Relaxed surfaces of Zr9O2N4 (P-3c1)

Miller indices refer to the conventional cell with roughly a = 5.7 Å, c = 15.7 Å. A slab's termination, or an adsorbate's site, needn't be the most stable one. Unless it was free, the lattice is the bulk crystal's, which may come from another functional.

A (10-12) slab with N2Zr24O8 beyond the crystal's formula (N18O16Zr60), relaxed in r2SCAN:
94
Lattice="5.6486 0 0 0 18.4768 0 0 0 28.8876" pbc="T T F"
O 3.253 17.961 7.647
O 5.241 8.628 7.698
Zr 3.901 3.71 8.315
Zr 3.588 16.016 8.321
Zr 4.698 0.661 8.43
Zr 3.8 9.838 8.425
Zr 4.501 12.961 8.381
Zr 5.081 6.742 8.519
O 5.576 11.177 8.946
N 2.724 14.128 8.887
O 2.897 1.939 8.965
Zr 2.26 5.983 9.492
Zr 0.791 9.097 9.534
Zr 2.056 18.324 9.492
Zr 0.957 2.99 9.611
Zr 1.848 12.202 9.621
Zr 0.841 15.18 9.591
Zr 3.859 8.225 11.044
Zr 3.701 14.337 11.041
Zr 4.62 17.458 11.028
Zr 3.792 2.079 11.067
Zr 4.72 5.081 11.116
Zr 4.681 11.324 11.069
N 2.763 0.036 11.597
N 0.068 9.288 11.612
O 5.605 15.441 11.639
N 0.044 3.106 11.651
O 2.837 6.191 11.655
N 2.785 12.352 11.653
Zr 0.999 1.225 12.338
Zr 0.99 7.355 12.318
Zr 1.837 16.594 12.335
Zr 1.855 4.256 12.384
Zr 1.828 10.471 12.364
Zr 0.968 13.511 12.388
N 2.826 2.38 13.121
N 0.046 5.485 13.111
O 2.818 8.526 13.063
N 5.646 11.629 13.12
N 2.799 14.722 13.104
O 0.001 17.766 13.052
Zr 3.703 0.37 13.716
Zr 4.744 3.433 13.738
Zr 4.768 9.608 13.715
Zr 3.737 12.688 13.727
Zr 3.797 6.511 13.756
Zr 4.685 15.753 13.75
Zr 0.964 5.659 15.137
Zr 1.852 14.901 15.132
Zr 0.905 17.979 15.149
Zr 1.946 2.566 15.172
Zr 1.912 8.724 15.161
Zr 0.881 11.804 15.173
N 2.823 0.555 15.767
O 5.648 3.646 15.836
N 2.849 6.69 15.783
N 0.002 9.783 15.767
O 2.83 12.886 15.825
N 5.602 15.927 15.776
Zr 4.65 1.71 16.549
Zr 4.68 7.901 16.5
Zr 3.821 10.941 16.524
Zr 3.794 17.156 16.503
Zr 3.811 4.818 16.552
Zr 4.659 14.057 16.57
O 0.044 5.971 17.248
N 2.864 9.06 17.235
O 2.812 15.221 17.232
N 5.604 18.306 17.237
N 2.885 2.899 17.291
N 5.581 12.123 17.275
Zr 1.856 0.856 17.821
Zr 1.947 7.075 17.846
Zr 0.967 10.088 17.819
Zr 1.79 13.187 17.844
Zr 0.929 16.331 17.772
Zr 1.028 3.954 17.859
Zr 4.808 6.232 19.297
Zr 3.801 9.21 19.267
Zr 4.691 18.422 19.276
Zr 3.593 3.088 19.395
Zr 4.857 12.315 19.353
Zr 3.388 15.429 19.396
O 2.752 0.996 19.922
O 0.072 10.235 19.941
N 2.925 7.284 20
Zr 0.567 14.67 20.368
Zr 0.95 2.274 20.457
Zr 1.147 8.451 20.507
Zr 1.849 11.574 20.462
Zr 2.06 5.396 20.567
Zr 1.748 17.702 20.573
O 2.395 3.45 21.241
O 0.408 12.784 21.19

A (10-12) slab with N2Zr10O4 beyond the crystal's formula (N18O12Zr46), relaxed in r2SCAN:
76
Lattice="5.6486 0 0 0 18.4768 0 0 0 26.0122" pbc="T T F"
Zr 1.033 4.672 7.686
Zr 1.796 7.707 7.714
N 2.806 5.703 8.068
O 0.025 8.696 8.201
O 3.076 17.976 8.258
Zr 4.656 6.807 8.825
Zr 4.607 0.612 8.931
Zr 3.984 9.821 8.897
Zr 3.697 3.821 8.992
Zr 4.574 13.065 9.045
Zr 3.738 16.14 9.03
N 5.628 4.902 9.531
O 0.03 11.245 9.532
N 2.789 14.22 9.521
O 2.842 1.898 9.621
N 2.852 8.08 9.555
N 5.605 17.282 9.553
Zr 0.919 2.947 10.238
Zr 1.897 12.256 10.235
Zr 0.91 15.288 10.21
Zr 1.906 18.319 10.165
Zr 1.89 6.043 10.259
Zr 0.921 9.145 10.265
Zr 4.776 5.138 11.631
Zr 3.765 8.255 11.6
Zr 3.772 2.042 11.694
Zr 4.666 11.314 11.652
Zr 3.753 14.356 11.697
Zr 4.688 17.5 11.668
N 2.781 0.034 12.242
N 0.001 3.124 12.277
O 2.838 6.231 12.284
N 0.012 9.278 12.28
N 2.799 12.354 12.282
O 0 15.462 12.276
Zr 0.988 1.236 13.023
Zr 1.837 4.29 12.989
Zr 0.951 7.388 13.027
Zr 1.82 10.485 13.021
Zr 1.004 13.517 12.991
Zr 1.873 16.614 12.985
N 2.824 2.401 13.735
O 2.824 8.54 13.736
N 0.025 11.648 13.73
N 2.813 14.724 13.732
O 5.635 17.771 13.728
N 0.043 5.491 13.771
Zr 4.701 3.484 14.319
Zr 3.785 6.502 14.344
Zr 4.72 9.646 14.316
Zr 3.697 0.387 14.381
Zr 3.807 12.688 14.36
Zr 4.708 15.747 14.412
Zr 1.903 14.858 15.747
Zr 1.905 2.579 15.774
Zr 0.919 5.683 15.847
Zr 1.914 8.714 15.802
Zr 0.927 11.746 15.777
Zr 0.935 17.959 15.753
O 5.631 3.628 16.391
N 2.845 0.624 16.481
N 2.868 6.721 16.459
N 0.035 9.782 16.491
O 2.794 12.757 16.48
N 5.621 15.923 16.458
Zr 4.776 1.705 17.02
Zr 4.735 7.862 16.982
Zr 3.899 10.937 16.967
Zr 3.866 4.913 17.082
Zr 4.489 14.182 17.115
Zr 3.817 17.195 17.188
O 5.397 6.026 17.754
O 2.799 15.306 17.811
N 0.019 18.299 17.945
Zr 1.791 0.853 18.327
Zr 1.029 16.296 18.298

A (10-12) slab with Zr10O4 beyond the crystal's formula (N16O12Zr46), relaxed in r2SCAN:
74
Lattice="5.6486 0 0 0 18.4768 0 0 0 26.0122" pbc="T T F"
Zr 1.028 4.763 7.695
Zr 1.793 7.786 7.689
O 0.018 8.717 8.174
O 3.092 17.968 8.255
Zr 4.628 0.589 8.946
Zr 4.733 6.851 8.867
Zr 3.968 9.821 8.912
Zr 3.772 3.766 8.994
Zr 4.575 13.059 9.047
Zr 3.744 16.13 9.029
N 5.632 4.922 9.533
N 2.841 8.02 9.542
O 0.02 11.235 9.545
N 2.791 14.216 9.518
O 2.858 1.887 9.611
N 5.62 17.262 9.555
Zr 0.943 2.961 10.229
Zr 1.896 12.252 10.234
Zr 0.909 15.274 10.205
Zr 1.918 18.318 10.157
Zr 1.868 6.058 10.276
Zr 0.929 9.151 10.253
Zr 4.765 5.128 11.637
Zr 3.77 8.255 11.598
Zr 3.778 2.051 11.684
Zr 4.669 11.31 11.656
Zr 3.75 14.353 11.692
Zr 4.684 17.491 11.672
N 2.789 0.036 12.237
N 0.007 3.122 12.279
O 2.845 6.232 12.295
N 0.014 9.28 12.276
N 2.798 12.354 12.281
O 0.003 15.462 12.27
Zr 0.994 1.236 13.006
Zr 1.83 4.29 13.007
Zr 0.949 7.395 13.02
Zr 1.822 10.482 13.021
Zr 1.002 13.52 12.991
Zr 1.875 16.607 12.992
N 2.817 2.403 13.733
O 2.821 8.54 13.742
N 0.027 11.649 13.731
N 2.81 14.722 13.737
O 5.628 17.77 13.717
N 0.035 5.49 13.775
Zr 4.695 3.474 14.328
Zr 3.789 6.511 14.34
Zr 4.723 9.649 14.321
Zr 3.708 0.397 14.375
Zr 3.803 12.692 14.356
Zr 4.703 15.747 14.414
Zr 0.956 17.944 15.736
Zr 1.881 2.564 15.783
Zr 1.916 8.728 15.807
Zr 0.928 11.751 15.778
Zr 1.895 14.851 15.759
Zr 0.906 5.684 15.856
O 5.615 3.639 16.401
N 2.841 0.603 16.479
N 2.852 6.74 16.457
N 0.033 9.787 16.494
O 2.804 12.767 16.468
N 5.632 15.982 16.47
Zr 4.7 1.76 17.019
Zr 4.729 7.873 16.983
Zr 3.898 10.943 16.965
Zr 3.845 4.937 17.067
Zr 4.504 14.181 17.1
Zr 3.74 17.151 17.145
O 5.381 6.034 17.758
O 2.806 15.285 17.838
Zr 1.796 0.763 18.318
Zr 1.031 16.216 18.324

A (10-12) slab with N2Zr22O8 beyond the crystal's formula (N18O16Zr58), relaxed in r2SCAN:
92
Lattice="5.6486 0 0 0 18.4768 0 0 0 28.8876" pbc="T T F"
O 3.284 17.9 7.517
O 5.185 8.534 7.731
Zr 3.596 16.025 8.337
Zr 4.514 0.706 8.354
Zr 4.973 6.631 8.386
Zr 4.487 12.943 8.369
Zr 3.773 9.812 8.467
O 5.564 11.152 8.926
N 2.722 14.113 8.891
O 2.93 1.803 9.089
Zr 0.781 9.034 9.519
Zr 1.935 18.289 9.492
Zr 1.225 3.015 9.633
Zr 2.077 6.158 9.65
Zr 1.837 12.181 9.607
Zr 0.841 15.152 9.593
Zr 3.694 14.327 11.033
Zr 4.621 17.44 11.004
Zr 3.771 2.052 11.106
Zr 4.742 5.116 11.117
Zr 3.885 8.218 11.071
Zr 4.676 11.304 11.061
N 0.032 3.131 11.521
N 2.751 0.027 11.581
N 0.081 9.271 11.624
N 2.779 12.344 11.638
O 5.592 15.433 11.635
O 2.848 6.202 11.715
Zr 0.983 1.241 12.316
Zr 1.83 16.596 12.321
Zr 1.878 4.257 12.373
Zr 0.997 7.374 12.376
Zr 1.827 10.464 12.358
Zr 0.965 13.505 12.379
N 2.851 2.373 13.12
N 0.051 5.469 13.117
O 2.831 8.541 13.074
N 5.641 11.628 13.107
N 2.796 14.719 13.09
O 5.632 17.766 13.051
Zr 3.695 0.363 13.735
Zr 4.77 3.43 13.739
Zr 4.761 9.615 13.728
Zr 3.733 12.682 13.713
Zr 4.684 15.75 13.735
Zr 3.802 6.51 13.781
Zr 1.847 14.902 15.107
Zr 0.878 17.982 15.148
Zr 1.953 2.573 15.152
Zr 0.964 5.662 15.152
Zr 1.915 8.73 15.175
Zr 0.887 11.797 15.159
N 2.797 0.563 15.768
O 0.016 3.646 15.836
N 2.853 6.693 15.797
N 0.007 9.784 15.78
O 2.818 12.871 15.813
N 5.598 15.943 15.771
Zr 4.684 7.907 16.508
Zr 3.822 10.948 16.529
Zr 4.651 14.038 16.511
Zr 3.77 17.155 16.515
Zr 4.666 1.695 16.572
Zr 3.818 4.816 16.566
N 2.869 9.068 17.249
O 2.801 15.21 17.172
N 2.898 2.909 17.306
O 0.057 5.979 17.252
N 5.568 12.141 17.264
N 5.616 18.281 17.367
Zr 1.877 0.883 17.782
Zr 0.973 10.108 17.827
Zr 1.763 13.194 17.817
Zr 0.907 16.295 17.771
Zr 1.028 3.972 17.884
Zr 1.954 7.085 17.854
Zr 3.571 15.254 19.238
Zr 4.807 6.26 19.294
Zr 3.812 9.231 19.281
Zr 4.424 18.397 19.255
Zr 3.714 3.123 19.396
Zr 4.868 12.378 19.368
O 2.719 1.133 19.799
N 2.927 7.299 19.997
O 0.084 10.26 19.962
Zr 1.876 11.599 20.421
Zr 1.135 2.229 20.534
Zr 1.162 8.469 20.519
Zr 0.676 14.781 20.502
Zr 2.052 5.387 20.551
O 0.464 12.878 21.157
O 2.364 3.512 21.371

A (10-12) slab with N2Zr12O4 beyond the crystal's formula (N18O12Zr48), relaxed in r2SCAN:
78
Lattice="5.6486 0 0 0 18.4768 0 0 0 26.0591" pbc="T T F"
Zr 1.933 1.442 7.719
Zr 1.069 4.644 7.659
Zr 1.819 7.696 7.705
N 2.843 5.694 8.078
O 0.045 8.699 8.211
O 3.025 18.142 8.166
Zr 4.691 6.799 8.823
Zr 3.757 3.805 8.851
Zr 3.99 9.823 8.904
Zr 4.808 0.644 9.028
Zr 3.726 16.188 9.034
Zr 4.569 13.094 9.065
N 0.021 4.878 9.538
O 0.021 11.254 9.547
N 2.792 14.25 9.544
O 2.887 1.86 9.608
N 2.861 8.076 9.561
N 5.603 17.213 9.615
Zr 1.911 6.036 10.25
Zr 1.896 12.269 10.25
Zr 0.897 15.272 10.245
Zr 0.958 2.939 10.288
Zr 0.94 9.16 10.261
Zr 1.897 18.254 10.264
Zr 4.783 5.125 11.633
Zr 3.791 8.252 11.597
Zr 3.753 2.047 11.71
Zr 4.673 11.324 11.668
Zr 3.734 14.364 11.728
Zr 4.683 17.47 11.726
N 2.81 0.025 12.312
N 5.647 3.134 12.292
O 2.851 6.233 12.283
N 0.025 9.286 12.279
N 2.796 12.362 12.304
O 5.63 15.453 12.325
Zr 0.981 1.23 13.027
Zr 1.843 4.295 13.032
Zr 0.965 7.391 13.018
Zr 1.827 10.486 13.027
Zr 0.998 13.516 13.032
Zr 1.859 16.611 13.041
N 0.015 5.501 13.747
O 2.843 8.549 13.734
N 2.826 2.392 13.768
N 0.028 11.64 13.755
N 2.799 14.716 13.781
O 5.621 17.769 13.776
Zr 4.72 3.478 14.349
Zr 3.789 6.532 14.333
Zr 4.739 9.638 14.331
Zr 3.69 0.401 14.426
Zr 3.8 12.678 14.391
Zr 4.682 15.75 14.462
Zr 1.866 2.587 15.772
Zr 0.927 5.748 15.795
Zr 1.927 8.73 15.814
Zr 0.928 11.733 15.809
Zr 1.884 14.843 15.799
Zr 0.913 17.966 15.809
N 2.87 6.789 16.444
N 2.804 0.648 16.521
O 5.586 3.666 16.452
N 0.032 9.753 16.515
O 2.803 12.748 16.512
N 5.612 15.926 16.498
Zr 3.665 4.882 17.031
Zr 4.747 7.815 17.025
Zr 3.904 10.908 16.994
Zr 4.716 1.721 17.208
Zr 4.483 14.179 17.155
Zr 3.782 17.203 17.237
O 2.779 15.303 17.848
O 5.448 5.86 17.893
N 5.629 18.309 17.981
Zr 0.891 4.084 18.34
Zr 1.755 0.881 18.4
Zr 1.006 16.306 18.354

A (10-12) slab with Zr6O2 beyond the crystal's formula (N24O14Zr60), relaxed in r2SCAN:
98
Lattice="5.6486 0 0 0 18.4768 0 0 0 28.8876" pbc="T T F"
O 0.253 2.089 7.627
Zr 1.784 3.18 8.348
Zr 0.905 0.238 8.389
Zr 1.085 6.404 8.434
Zr 1.839 9.455 8.418
Zr 0.983 12.493 8.426
Zr 1.749 15.638 8.428
N 2.777 1.375 8.923
O 0.027 4.563 8.925
N 2.862 7.578 8.908
N 0.019 10.641 8.904
O 2.79 13.732 8.895
N 5.618 16.786 8.891
Zr 4.72 2.439 9.514
Zr 3.773 5.606 9.606
Zr 4.738 8.647 9.565
Zr 3.753 11.689 9.574
Zr 4.725 14.794 9.598
Zr 3.721 17.859 9.566
Zr 1.847 1.601 11.031
Zr 0.97 10.837 11.026
Zr 0.967 4.648 11.052
Zr 1.916 7.717 11.062
Zr 1.865 13.889 11.053
Zr 0.9 16.942 11.062
N 5.609 2.621 11.597
N 2.859 5.708 11.64
O 0.001 8.806 11.642
N 2.84 11.852 11.621
N 5.611 14.942 11.635
O 2.81 18.045 11.629
Zr 4.692 0.717 12.343
Zr 3.824 3.813 12.347
Zr 4.641 13.051 12.343
Zr 4.671 6.863 12.369
Zr 3.782 9.959 12.358
Zr 3.802 16.104 12.369
O 2.823 1.878 13.085
N 0.008 4.974 13.099
N 2.838 8.07 13.115
O 0 11.119 13.085
N 2.821 14.213 13.103
N 5.637 17.305 13.109
Zr 0.883 2.962 13.728
Zr 1.912 6.035 13.72
Zr 1.929 12.205 13.731
Zr 0.915 15.269 13.716
Zr 0.943 9.104 13.76
Zr 1.881 18.339 13.753
Zr 3.767 8.253 15.135
Zr 4.706 17.489 15.128
Zr 3.736 2.081 15.168
Zr 4.766 5.154 15.159
Zr 4.734 11.324 15.171
Zr 3.719 14.388 15.157
N 2.81 0.046 15.773
N 5.64 3.142 15.789
O 2.826 6.238 15.803
N 0.012 9.287 15.779
N 2.828 12.38 15.785
O 0 15.473 15.803
Zr 0.978 1.253 16.519
Zr 1.825 4.303 16.541
Zr 0.957 7.398 16.545
Zr 1.846 10.489 16.519
Zr 1.008 13.542 16.544
Zr 1.867 16.634 16.53
N 2.79 2.408 17.247
O 5.648 17.787 17.246
N 0.039 5.495 17.291
O 2.839 8.548 17.259
N 0.037 11.651 17.253
N 2.809 14.74 17.266
Zr 3.732 0.399 17.826
Zr 4.681 3.468 17.835
Zr 4.749 9.651 17.826
Zr 3.784 12.704 17.835
Zr 3.802 6.514 17.857
Zr 4.678 15.755 17.862
Zr 1.876 2.509 19.282
Zr 1.928 8.733 19.322
Zr 0.923 11.799 19.29
Zr 1.895 14.903 19.314
Zr 0.91 17.945 19.322
Zr 0.928 5.676 19.373
N 2.786 0.538 19.98
O 5.622 3.552 19.963
N 2.872 6.741 19.964
N 0.03 9.807 19.996
O 2.858 12.86 19.992
N 5.629 15.952 19.983
Zr 4.563 1.712 20.453
Zr 3.865 4.935 20.54
Zr 4.744 7.877 20.498
Zr 3.9 10.955 20.46
Zr 4.666 14.1 20.462
Zr 3.81 17.138 20.47
O 5.396 6.027 21.261

A (10-12) slab with N2Zr24O8 beyond the crystal's formula (N18O16Zr60), relaxed in r2SCAN:
94
Lattice="5.6486 0 0 0 18.4768 0 0 0 28.8876" pbc="T T F"
O 5.509 8.688 7.646
O 3.188 17.871 7.699
Zr 3.858 3.736 8.347
Zr 3.948 9.778 8.309
Zr 4.645 12.95 8.323
Zr 4.63 0.623 8.4
Zr 4.943 6.878 8.511
Zr 3.385 15.982 8.515
O 2.876 1.943 8.94
N 2.991 7.987 8.915
O 0.021 11.157 8.933
Zr 2.154 6.036 9.548
Zr 0.994 9.1 9.546
Zr 0.57 15.237 9.476
Zr 2.01 18.372 9.537
Zr 0.904 2.968 9.614
Zr 1.93 12.22 9.598
Zr 3.836 8.254 11.039
Zr 4.701 11.287 11.037
Zr 4.615 17.472 11.031
Zr 3.775 2.088 11.066
Zr 4.705 5.093 11.112
Zr 3.774 14.314 11.098
N 2.756 0.054 11.612
N 0.061 9.28 11.603
N 2.803 12.335 11.642
O 5.647 15.434 11.638
N 0.024 3.114 11.66
O 2.83 6.212 11.658
Zr 0.973 7.37 12.336
Zr 1.839 16.594 12.3
Zr 0.987 1.239 12.361
Zr 1.834 4.267 12.385
Zr 1.84 10.46 12.361
Zr 0.984 13.491 12.357
N 2.815 2.39 13.122
N 0.032 5.488 13.12
O 2.838 8.527 13.094
N 0.002 11.621 13.103
N 2.783 14.721 13.091
O 0.004 17.766 13.052
Zr 3.704 0.371 13.71
Zr 4.725 3.444 13.738
Zr 4.769 9.613 13.727
Zr 3.747 12.676 13.717
Zr 4.688 15.745 13.743
Zr 3.778 6.513 13.77
Zr 0.96 5.667 15.145
Zr 1.871 14.899 15.118
Zr 0.923 17.968 15.15
Zr 1.945 2.564 15.177
Zr 1.901 8.736 15.17
Zr 0.88 11.799 15.16
N 2.834 0.545 15.765
O 5.645 3.646 15.836
N 2.865 6.691 15.797
N 5.647 9.791 15.785
O 2.811 12.885 15.793
N 5.617 15.924 15.767
Zr 4.661 1.696 16.527
Zr 4.665 7.921 16.531
Zr 3.808 10.952 16.527
Zr 3.815 17.145 16.502
Zr 3.809 4.818 16.587
Zr 4.676 14.042 16.551
O 0.002 5.978 17.249
N 2.846 9.077 17.245
O 2.819 15.2 17.23
N 5.625 18.298 17.228
N 2.892 2.881 17.276
N 5.588 12.132 17.285
Zr 1.874 0.847 17.822
Zr 1.875 7.098 17.79
Zr 1.812 13.158 17.849
Zr 0.944 16.319 17.775
Zr 1.034 3.94 17.856
Zr 0.947 10.125 17.85
Zr 3.719 9.192 19.29
Zr 4.654 12.312 19.342
Zr 3.494 15.376 19.34
Zr 4.745 18.444 19.274
Zr 3.639 3.04 19.35
Zr 5.078 6.175 19.412
O 2.773 0.992 19.948
O 5.627 10.255 19.954
N 2.658 13.425 19.972
Zr 2.264 5.43 20.372
Zr 0.705 14.534 20.376
Zr 1.019 2.312 20.488
Zr 1.79 17.676 20.541
Zr 1.004 8.462 20.565
Zr 1.7 11.634 20.578
O 2.46 3.541 21.188
O 0.14 12.724 21.241

A (11-23) slab with N added as an adsorbate (N25O12Zr54), relaxed in RPBE with the first 57 atoms held:
91
Lattice="9.857 0 0 4.9285 17.9673 0 0 0 22.4574" pbc="T T F"
O 9.84 4.631 6.534
N 6.512 16.595 6.644
N 8.166 10.542 6.758
O 4.899 0.939 7.299
N 8.194 1.063 7.348
Zr 9.818 2.692 7.259
N 3.287 6.881 7.296
Zr 8.18 8.585 7.283
N 11.487 12.881 7.275
O 4.924 13.065 7.288
Zr 6.556 14.683 7.305
Zr 6.577 2.475 7.448
N 6.555 7.001 7.364
Zr 4.863 8.448 7.394
Zr 11.615 8.526 7.435
Zr 9.925 14.534 7.425
Zr 13.031 14.457 7.423
Zr 3.266 2.561 7.461
Zr 1.653 5.343 7.726
Zr 4.911 5.41 7.712
Zr 8.203 5.413 7.669
Zr 3.224 11.342 7.698
Zr 6.538 11.444 7.655
Zr 9.898 11.364 7.714
Zr 11.493 17.345 7.714
Zr 4.891 17.458 7.66
Zr 8.177 17.316 7.757
N 1.599 3.24 8.679
O 4.906 3.34 8.742
O 9.849 9.245 8.706
N 8.199 15.231 8.668
N 3.289 9.34 8.754
N 11.476 15.338 8.756
Zr 1.638 1.24 9.699
Zr 8.162 13.231 9.72
Zr 4.928 1.171 9.842
Zr 8.201 1.24 9.767
Zr 3.295 7.174 9.787
Zr 6.652 7.217 9.764
Zr 9.838 7.18 9.777
Zr 4.969 13.207 9.791
Zr 11.542 13.185 9.801
N 8.215 5.543 9.913
N 6.611 11.523 9.874
O 4.944 17.535 9.947
N 1.642 5.665 10.045
O 9.842 11.64 10.01
Zr 4.929 10.037 10.115
N 8.175 17.652 10.083
Zr 3.205 3.991 10.193
Zr 6.562 4.034 10.17
Zr 9.876 4.028 10.18
Zr 11.513 9.968 10.191
Zr 6.624 15.944 10.237
Zr 9.817 15.968 10.166
Zr 13.1 15.99 10.157
Zr 8.219 9.968 10.258
N 6.571 1.854 11.221
O 9.849 1.87 11.189
O 4.943 7.87 11.219
N 13.167 13.846 11.199
N 8.241 7.978 11.296
N 6.588 13.948 11.289
Zr 4.94 5.806 12.234
Zr 3.299 11.846 12.243
Zr 6.611 11.871 12.204
Zr 14.745 17.826 12.249
Zr 1.593 5.801 12.305
Zr 8.271 5.857 12.252
Zr 9.896 11.74 12.293
Zr 8.247 17.741 12.303
Zr 11.551 17.827 12.256
Zr 8.155 2.772 12.497
Zr 6.58 8.663 12.489
Zr 3.285 8.761 12.519
Zr 4.863 14.651 12.532
Zr 11.613 14.723 12.537
Zr 1.612 2.725 12.643
Zr 5.011 2.777 12.563
N 3.278 4.212 12.587
N 9.847 4.156 12.569
N 6.577 4.344 12.644
N 11.53 10.169 12.598
Zr 9.907 8.55 12.702
O 4.962 10.285 12.667
Zr 8.232 14.5 12.656
O 9.864 16.116 12.673
N 13.153 16.295 12.692
N 1.699 0.699 13.146
N 8.274 12.587 13.321
O 9.865 6.713 13.518

A (11-23) slab with OH added as an adsorbate (HN32O17Zr72), relaxed in r2SCAN with the first 63 atoms held:
122
Lattice="9.7836 0 0 4.8918 17.8175 0 0 0 24.8886" pbc="T T F"
O 9.782 4.577 6.506
N 6.47 16.441 6.671
N 8.091 10.422 6.901
O 4.879 0.936 7.326
Zr 9.721 2.673 7.267
N 3.276 6.834 7.305
Zr 8.145 8.449 7.301
N 11.421 12.8 7.278
O 4.883 12.969 7.331
Zr 6.518 14.538 7.323
N 8.127 1.055 7.374
Zr 6.521 2.441 7.435
Zr 3.244 2.547 7.449
N 6.513 6.927 7.367
Zr 4.843 8.366 7.388
Zr 11.54 8.47 7.431
Zr 12.955 14.341 7.433
Zr 9.862 14.425 7.418
Zr 4.857 17.314 7.648
Zr 1.636 5.306 7.69
Zr 4.88 5.341 7.69
Zr 8.16 5.333 7.663
Zr 3.213 11.237 7.702
Zr 9.859 11.293 7.683
Zr 6.448 11.351 7.65
Zr 8.143 17.189 7.713
Zr 11.413 17.188 7.722
N 1.62 3.201 8.645
N 8.157 15.099 8.636
O 4.876 3.299 8.727
O 9.805 9.15 8.689
N 3.272 9.253 8.758
N 11.403 15.205 8.759
Zr 1.618 1.216 9.723
Zr 6.58 7.14 9.745
Zr 9.756 7.098 9.747
Zr 8.099 13.108 9.737
Zr 4.885 1.173 9.77
Zr 8.14 1.212 9.759
Zr 3.267 7.109 9.756
N 6.555 11.408 9.839
Zr 4.913 13.087 9.78
Zr 11.446 13.084 9.761
N 8.142 5.477 9.898
O 9.739 11.525 9.917
O 4.89 17.374 9.888
N 1.616 5.609 9.971
N 8.108 17.499 9.978
Zr 9.817 3.97 10.114
Zr 4.903 9.895 10.146
Zr 9.735 15.853 10.148
Zr 6.541 3.929 10.214
Zr 3.208 3.974 10.162
Zr 8.167 9.857 10.177
Zr 11.406 9.889 10.173
Zr 6.561 15.817 10.177
Zr 13.028 15.811 10.22
N 6.515 1.822 11.164
O 9.772 1.953 11.217
O 4.904 7.806 11.172
N 8.161 7.938 11.225
N 13.047 13.725 11.169
N 6.52 13.851 11.22
Zr 1.682 5.792 12.23
Zr 8.127 5.832 12.18
Zr 9.833 11.724 12.237
Zr 6.548 11.768 12.162
Zr 13.005 11.758 12.205
Zr 4.878 17.679 12.241
Zr 8.16 17.683 12.215
Zr 11.402 17.719 12.215
Zr 4.858 5.795 12.253
N 3.275 4.144 12.401
N 11.456 10.071 12.406
N 6.532 4.28 12.494
O 4.901 10.201 12.49
O 9.828 16.049 12.472
Zr 8.095 2.622 12.644
Zr 1.622 2.651 12.63
Zr 4.922 2.659 12.637
Zr 6.534 8.543 12.635
Zr 9.787 8.577 12.628
Zr 4.871 14.488 12.61
Zr 8.123 14.491 12.627
N 13.01 16.168 12.55
Zr 3.275 8.543 12.661
Zr 11.47 14.464 12.653
N 1.616 0.506 13.626
N 8.17 12.371 13.627
O 4.866 0.611 13.692
N 3.274 6.54 13.75
O 9.805 6.461 13.665
N 11.418 12.472 13.753
Zr 3.267 4.424 14.66
Zr 6.523 4.424 14.735
Zr 9.807 4.43 14.698
Zr 4.946 10.307 14.714
Zr 8.165 10.392 14.662
Zr 11.424 10.394 14.657
Zr 13.12 16.224 14.737
Zr 6.57 16.338 14.684
Zr 9.706 16.285 14.704
Zr 3.135 1.287 14.953
Zr 9.831 1.397 14.999
N 8.165 2.839 15.025
Zr 11.468 7.219 15.048
Zr 8.165 7.321 14.964
N 6.537 8.698 15.014
Zr 6.611 13.232 14.952
Zr 9.708 13.152 14.971
Zr 6.528 1.32 15.086
N 1.613 2.926 15.08
Zr 4.903 7.159 15.129
O 9.805 8.811 15.056
Zr 13.06 13.021 15.071
O 4.9 14.606 15.058
N 8.146 14.776 15.109
N 11.476 17.16 15.475
N 3.312 11.101 15.732
O 4.869 5.162 15.819
O 3.161 7.398 16.555
H 3.158 6.832 17.335
